Relaxed structures: Cmc21 Ca3Ti2O7(100) on P4/nmm BiOF(001)

1 cell of Ca3Ti2O7(100) on 2 of BiOF(001), with [001] along [110]; the film is strained by −2.3% and −3.0% in the plane and +2.7% along its normal. The learned potential PET-MAD placed the film on the substrate, for up to three pairs of terminations. DFT then relaxed up to 6 Å on each side of the interface, with the rest of the substrate held and the rest of the film rigid, and the same atoms of each slab alone.

The interface (12 Bi, 12 Ca, 12 F, 40 O and 8 Ti atoms), relaxed in r2SCAN+rVV10:
84
Lattice="3.7289 3.7289 0 -3.7289 3.7289 0 0 0 50.4" pbc="T T F"
F -1.728 3.902 6.991
F 2.001 3.902 6.991
Bi -0.102 1.746 7.815
Bi -0.102 5.475 7.815
O 1.844 1.847 9.123
O -0.016 3.707 9.122
O 1.844 5.576 9.123
O -0.016 7.436 9.122
Bi -1.91 3.669 10.411
Bi 1.819 3.669 10.411
F 0.049 1.938 11.284
F 0.049 5.666 11.284
F -1.864 3.729 13.164
F 1.864 3.729 13.164
Bi 0 1.864 14.014
Bi 0 5.593 14.014
O 0 0 15.312
O -1.864 1.864 15.312
O 1.864 1.864 15.312
O 0 3.729 15.312
Bi -1.864 3.729 16.609
Bi 1.864 3.729 16.609
F 0 1.864 17.459
F 0 5.593 17.459
F 1.892 3.722 19.344
F -1.886 3.74 19.352
Bi 0.007 1.866 20.199
Bi -0.002 5.613 20.197
O 0.004 0.008 21.501
O -1.862 1.875 21.483
O 1.869 1.871 21.499
O 0.001 3.739 21.482
Bi -1.851 3.731 22.785
Bi 1.857 3.747 22.782
F -0.077 1.941 23.585
F 0.068 5.52 23.585
O 1.959 3.528 25.613
O -2.073 3.832 25.613
Ca 0.132 1.911 25.815
Ca 0.04 5.734 25.815
O -1.474 1.86 27.414
O -0.014 4.13 27.415
Ti -1.863 3.722 27.565
Ti 1.849 3.736 27.565
O 1.454 1.859 27.792
O -0.015 7.058 27.792
Ca -0.128 1.736 29.542
O -1.62 3.562 29.537
O 1.688 3.983 29.537
Ca -0.129 5.475 29.544
O 1.469 1.861 31.251
O -0.016 7.084 31.251
Ti -1.863 3.728 31.499
Ti 1.857 3.725 31.497
O -1.517 1.862 31.697
O -0.015 4.102 31.691
Ca 0.121 1.945 33.302
Ca 0.087 5.728 33.302
O 1.986 3.494 33.458
O -2.107 3.87 33.46
O -0.243 2.007 35.571
O 0.121 5.359 35.572
Ca -1.742 3.809 35.729
Ca 1.951 3.863 35.728
O 1.85 2.237 37.338
O -3.381 3.727 37.333
Ti 0.001 1.863 37.531
Ti -0.007 5.59 37.532
O -0.393 3.726 37.78
O 1.849 5.22 37.78
O 0.252 1.7 39.484
Ca -1.995 3.602 39.477
Ca 1.744 3.606 39.476
O -0.174 5.856 39.484
O -0.443 3.721 41.226
O 1.845 5.165 41.226
Ti 0.007 1.864 41.468
Ti -0.005 5.597 41.466
O 1.846 2.283 41.636
O -3.328 3.722 41.638
Ca -1.69 3.782 43.208
Ca 1.922 3.909 43.208
O -0.26 1.973 43.379
O 0.098 5.344 43.378

The strained slab of Cmc21 Ca3Ti2O7(100) alone (12 Ca, 28 O and 8 Ti atoms), relaxed in r2SCAN+rVV10:
48
Lattice="3.7289 3.7289 0 -3.7289 3.7289 0 0 0 32" pbc="T T F"
O 1.968 3.495 7.128
O -2.114 3.847 7.128
Ca 0.173 1.933 7.301
Ca 0.056 5.783 7.301
O -1.445 1.867 8.879
O -0.012 4.165 8.878
Ti -1.857 3.74 9.043
Ti 1.862 3.749 9.043
O 1.422 1.866 9.28
O -0.014 7.032 9.281
Ca -0.129 1.747 11.035
O -1.614 3.571 11.023
O 1.691 3.995 11.022
Ca -0.125 5.48 11.036
O 1.472 1.87 12.737
O -0.013 7.093 12.736
Ti -1.86 3.737 12.985
Ti 1.86 3.734 12.983
O -1.515 1.871 13.182
O -0.013 4.111 13.176
Ca 0.123 1.954 14.787
Ca 0.09 5.737 14.787
O 1.989 3.503 14.943
O -2.104 3.88 14.945
O -0.241 2.016 17.056
O 0.124 5.368 17.058
Ca -1.739 3.819 17.214
Ca 1.954 3.872 17.214
O 1.852 2.247 18.823
O -3.378 3.736 18.819
Ti 0.004 1.872 19.017
Ti -0.005 5.599 19.017
O -0.391 3.735 19.266
O 1.852 5.229 19.265
O 0.255 1.709 20.969
Ca -1.993 3.611 20.963
Ca 1.746 3.615 20.962
O -0.172 5.865 20.97
O -0.44 3.73 22.712
O 1.848 5.174 22.711
Ti 0.009 1.873 22.953
Ti -0.002 5.606 22.951
O 1.849 2.292 23.121
O -3.325 3.731 23.124
Ca -1.687 3.791 24.693
Ca 1.925 3.918 24.694
O -0.257 1.982 24.864
O 0.101 5.353 24.864
